Relaxed structures: P63/mmc GaS(0001) on Immm LiC(011)

8 cells of GaS(0001) on 7 of LiC(011), with [11-20] along [01-1]; the film is strained by +1.1% and +0.3% in the plane and −0.2% along its normal. The learned potential PET-MAD placed the film on the substrate, for up to three pairs of terminations. DFT then relaxed up to 6 Å on each side of the interface, with the rest of the substrate held and the rest of the film rigid, and the same atoms of each slab alone.

The interface (84 C, 48 Ga, 84 Li and 48 S atoms), relaxed in r2SCAN+rVV10:
264
Lattice="0 7.1802 0 -12.5362 -3.5901 0 0 0 56" pbc="T T F"
Li -8.955 -2.339 6.806
Li -10.746 1.251 6.806
Li -7.164 1.251 6.806
Li -3.582 1.251 6.806
Li -0.001 1.251 6.806
Li -5.373 4.841 6.806
Li -1.792 4.841 6.806
C -8.956 -0.249 7.185
C -5.374 -0.249 7.185
C -1.792 -0.249 7.185
C -10.747 3.341 7.185
C -7.165 3.341 7.185
C -3.583 3.341 7.185
C -0.001 3.341 7.185
C -10.744 -2.957 8.068
C -8.954 0.633 8.068
C -5.372 0.633 8.068
C -1.79 0.633 8.068
C -7.163 4.223 8.068
C -3.581 4.223 8.068
C 0.001 4.223 8.068
Li -10.742 -0.825 8.548
Li -7.16 -0.825 8.548
Li -3.579 -0.825 8.548
Li -12.533 2.765 8.548
Li -8.951 2.765 8.548
Li -5.369 2.765 8.548
Li -1.788 2.765 8.548
Li -10.747 -2.72 10.26
Li -8.956 0.87 10.26
Li -5.374 0.87 10.26
Li -1.793 0.87 10.26
Li -7.165 4.46 10.26
Li -3.584 4.46 10.26
Li -0.002 4.46 10.26
C -10.749 -0.571 10.739
C -7.167 -0.571 10.739
C -3.586 -0.571 10.739
C -8.958 3.019 10.739
C -5.377 3.019 10.739
C -1.795 3.019 10.739
C -0.004 6.609 10.739
C -10.745 0.268 11.662
C -7.164 0.268 11.662
C -3.582 0.268 11.662
C 0 0.268 11.662
C -8.954 3.858 11.662
C -5.373 3.858 11.662
C -1.791 3.858 11.662
Li -8.954 -1.183 12.129
Li -5.373 -1.183 12.129
Li -10.745 2.406 12.129
Li -7.164 2.406 12.129
Li -3.582 2.406 12.129
Li 0 2.407 12.129
Li -1.791 5.997 12.129
Li -10.745 0.515 13.838
Li -7.164 0.515 13.838
Li -3.582 0.515 13.838
Li 0 0.515 13.838
Li -8.954 4.105 13.838
Li -5.373 4.105 13.838
Li -1.791 4.105 13.838
C -8.954 -0.936 14.305
C -5.373 -0.936 14.305
C -10.745 2.654 14.305
C -7.164 2.654 14.305
C -3.582 2.654 14.305
C 0 2.654 14.305
C -1.791 6.244 14.305
C -8.954 -0.098 15.234
C -5.373 -0.098 15.234
C -1.791 -0.098 15.234
C -10.745 3.493 15.234
C -7.164 3.493 15.234
C -3.582 3.493 15.234
C 0 3.493 15.234
Li -10.745 -1.549 15.701
Li -7.164 -1.549 15.701
Li -8.954 2.041 15.701
Li -5.373 2.041 15.701
Li -1.791 2.041 15.701
Li -3.582 5.632 15.701
Li 0 5.631 15.701
Li -8.954 0.149 17.409
Li -5.373 0.15 17.409
Li -1.791 0.149 17.409
Li -10.745 3.74 17.409
Li -7.164 3.74 17.409
Li -3.582 3.74 17.409
Li 0 3.74 17.409
C -10.745 -1.302 17.876
C -7.164 -1.302 17.876
C -8.954 2.288 17.876
C -5.373 2.288 17.876
C -1.791 2.288 17.876
C -3.582 5.879 17.876
C 0 5.878 17.876
C -10.745 -0.463 18.805
C -7.164 -0.463 18.805
C -3.582 -0.463 18.805
C -8.954 3.127 18.805
C -5.373 3.127 18.805
C -1.791 3.127 18.805
C 0 6.717 18.805
Li -8.954 -1.914 19.272
Li -10.745 1.676 19.272
Li -7.164 1.676 19.272
Li -3.582 1.676 19.272
Li 0 1.676 19.272
Li -5.373 5.266 19.272
Li -1.791 5.266 19.272
Li -10.745 -0.216 20.981
Li -7.164 -0.216 20.981
Li -3.582 -0.216 20.981
Li -8.954 3.374 20.981
Li -5.373 3.374 20.981
Li -1.791 3.374 20.981
Li 0 6.965 20.981
C -8.954 -1.667 21.448
C -10.745 1.923 21.448
C -7.164 1.923 21.448
C -3.582 1.923 21.448
C 0 1.923 21.448
C -5.373 5.513 21.448
C -1.791 5.513 21.448
C -12.535 -0.829 22.375
C -8.954 -0.829 22.375
C -5.374 -0.828 22.374
C -10.744 2.764 22.372
C -7.161 2.763 22.373
C -3.579 2.762 22.374
C -1.791 6.355 22.372
Li -8.953 1.312 22.85
Li 0.001 4.898 22.848
Li -10.745 -2.277 22.853
Li -5.371 1.309 22.851
Li -1.789 1.314 22.853
Li -7.162 4.901 22.852
Li -3.581 4.903 22.851
Li -5.376 -0.575 24.549
Li -10.736 3.025 24.547
Li -7.156 3.018 24.548
Li -1.799 6.615 24.548
Li -12.532 -0.582 24.55
Li -8.958 -0.572 24.553
Li -3.568 3.02 24.552
C -10.741 -2.048 25.042
C -12.533 1.505 25.032
C -5.37 1.516 25.038
C -1.79 1.549 25.04
C -8.952 1.554 25.03
C -7.162 5.116 25.041
C -3.578 5.144 25.032
C -0.005 6.057 25.829
C -10.729 -1.145 25.907
C -7.194 -1.138 25.88
C -1.79 2.447 25.912
C -8.944 2.456 25.897
C -5.337 2.457 25.861
C -3.586 6.044 25.901
Li -12.534 -2.659 26.277
Li -10.726 0.929 26.289
Li -7.166 0.93 26.278
Li -3.562 0.933 26.349
Li -5.367 4.52 26.27
Li -1.806 4.521 26.309
Li -8.96 4.524 26.356
S -12.401 -0.881 29.183
S -6.117 -0.878 29.194
S -9.268 0.91 29.182
S -3.003 0.918 29.181
S -12.393 2.714 29.218
S -6.142 2.711 29.205
S -9.261 4.508 29.18
S -2.989 4.5 29.178
Ga -8.21 -0.88 30.243
Ga -1.945 2.709 30.244
Ga -1.955 6.299 30.248
Ga -11.348 -2.663 30.259
Ga -11.348 0.905 30.263
Ga -5.082 0.917 30.262
Ga -8.226 2.708 30.251
Ga -5.077 4.506 30.259
Ga -11.345 -2.671 32.694
Ga -8.216 -0.88 32.685
Ga -11.348 0.913 32.696
Ga -5.079 0.917 32.694
Ga -8.221 2.711 32.689
Ga -1.949 2.709 32.685
Ga -5.078 4.505 32.695
Ga -1.952 6.302 32.688
S -12.398 -0.879 33.75
S -6.13 -0.879 33.75
S -9.264 0.916 33.75
S -2.996 0.916 33.75
S -12.398 2.711 33.75
S -6.13 2.711 33.75
S -9.264 4.506 33.75
S -2.996 4.506 33.75
S -11.34 -2.673 36.908
S -8.206 -0.878 36.908
S -11.34 0.917 36.908
S -5.072 0.917 36.908
S -8.206 2.712 36.908
S -1.938 2.712 36.908
S -5.072 4.508 36.908
S -1.938 6.303 36.908
Ga -12.389 -0.877 37.971
Ga -6.12 -0.877 37.971
Ga -9.255 0.918 37.971
Ga -2.986 0.918 37.971
Ga -12.389 2.713 37.971
Ga -6.12 2.713 37.971
Ga -9.255 4.508 37.971
Ga -2.986 4.508 37.971
Ga -12.385 -0.878 40.412
Ga -6.117 -0.878 40.412
Ga -9.251 0.917 40.412
Ga -2.983 0.917 40.412
Ga -12.385 2.712 40.412
Ga -6.117 2.712 40.412
Ga -9.251 4.507 40.412
Ga -2.983 4.507 40.412
S -11.336 -2.673 41.475
S -8.201 -0.877 41.475
S -11.336 0.917 41.475
S -5.067 0.918 41.475
S -8.201 2.713 41.475
S -1.933 2.712 41.475
S -5.067 4.508 41.475
S -1.933 6.303 41.475
S -12.388 -0.877 44.628
S -6.12 -0.877 44.628
S -9.254 0.917 44.628
S -2.986 0.917 44.628
S -12.388 2.713 44.628
S -6.12 2.713 44.628
S -9.254 4.508 44.628
S -2.986 4.508 44.628
Ga -11.338 -2.674 45.691
Ga -8.204 -0.879 45.691
Ga -11.338 0.916 45.691
Ga -5.07 0.916 45.691
Ga -8.204 2.711 45.691
Ga -1.935 2.711 45.691
Ga -5.07 4.506 45.691
Ga -1.935 6.302 45.691
Ga -11.344 -2.674 48.136
Ga -8.21 -0.879 48.136
Ga -11.344 0.916 48.136
Ga -5.076 0.916 48.136
Ga -8.21 2.711 48.136
Ga -1.942 2.711 48.136
Ga -5.076 4.506 48.136
Ga -1.942 6.301 48.136
S -12.393 -0.878 49.206
S -6.125 -0.878 49.206
S -9.259 0.917 49.206
S -2.991 0.917 49.206
S -12.393 2.712 49.206
S -6.125 2.712 49.206
S -9.259 4.507 49.206
S -2.991 4.507 49.206

The strained slab of P63/mmc GaS(0001) alone (48 Ga and 48 S atoms), relaxed in r2SCAN+rVV10:
96
Lattice="0 7.1802 0 -12.5362 -3.5901 0 0 0 33.6" pbc="T T F"
S -12.398 -0.876 6.784
S -6.13 -0.876 6.784
S -9.264 0.919 6.784
S -2.996 0.919 6.784
S -12.398 2.714 6.784
S -6.13 2.714 6.784
S -9.264 4.509 6.784
S -2.996 4.509 6.784
Ga -11.35 -2.671 7.852
Ga -8.216 -0.876 7.852
Ga -11.35 0.919 7.852
Ga -5.081 0.919 7.852
Ga -8.216 2.714 7.852
Ga -1.947 2.714 7.852
Ga -5.081 4.509 7.852
Ga -1.947 6.304 7.852
Ga -11.344 -2.671 10.296
Ga -8.21 -0.876 10.296
Ga -11.344 0.919 10.296
Ga -5.076 0.919 10.296
Ga -8.21 2.714 10.296
Ga -1.942 2.714 10.296
Ga -5.076 4.509 10.296
Ga -1.942 6.304 10.296
S -12.394 -0.875 11.361
S -6.126 -0.875 11.361
S -9.26 0.92 11.361
S -2.992 0.92 11.361
S -12.394 2.715 11.361
S -6.126 2.715 11.361
S -9.26 4.51 11.361
S -2.992 4.51 11.361
S -11.336 -2.668 14.519
S -8.202 -0.873 14.519
S -11.336 0.922 14.519
S -5.068 0.922 14.519
S -8.202 2.717 14.519
S -1.934 2.717 14.519
S -5.068 4.512 14.519
S -1.934 6.307 14.519
Ga -12.384 -0.873 15.581
Ga -6.116 -0.873 15.581
Ga -9.25 0.923 15.581
Ga -2.982 0.922 15.581
Ga -12.384 2.717 15.581
Ga -6.116 2.717 15.581
Ga -9.25 4.513 15.581
Ga -2.982 4.513 15.581
Ga -12.381 -0.873 18.023
Ga -6.113 -0.874 18.023
Ga -9.247 0.922 18.023
Ga -2.979 0.922 18.023
Ga -12.381 2.717 18.023
Ga -6.113 2.717 18.023
Ga -9.247 4.512 18.023
Ga -2.979 4.512 18.023
S -11.331 -2.668 19.086
S -8.197 -0.873 19.086
S -11.331 0.922 19.086
S -5.063 0.922 19.086
S -8.197 2.717 19.086
S -1.929 2.717 19.086
S -5.063 4.512 19.086
S -1.929 6.307 19.086
S -12.384 -0.873 22.238
S -6.116 -0.873 22.238
S -9.25 0.922 22.238
S -2.982 0.922 22.238
S -12.384 2.717 22.238
S -6.116 2.717 22.238
S -9.25 4.512 22.238
S -2.982 4.512 22.238
Ga -11.334 -2.669 23.302
Ga -8.199 -0.874 23.302
Ga -11.334 0.921 23.302
Ga -5.065 0.921 23.302
Ga -8.199 2.716 23.302
Ga -1.931 2.716 23.302
Ga -5.065 4.511 23.302
Ga -1.931 6.306 23.302
Ga -11.34 -2.669 25.747
Ga -8.206 -0.874 25.747
Ga -11.34 0.921 25.747
Ga -5.072 0.921 25.747
Ga -8.206 2.716 25.747
Ga -1.938 2.716 25.747
Ga -5.072 4.511 25.747
Ga -1.938 6.306 25.747
S -12.389 -0.873 26.816
S -6.121 -0.873 26.816
S -9.255 0.922 26.816
S -2.986 0.922 26.816
S -12.389 2.717 26.816
S -6.121 2.717 26.816
S -9.255 4.512 26.816
S -2.986 4.512 26.816
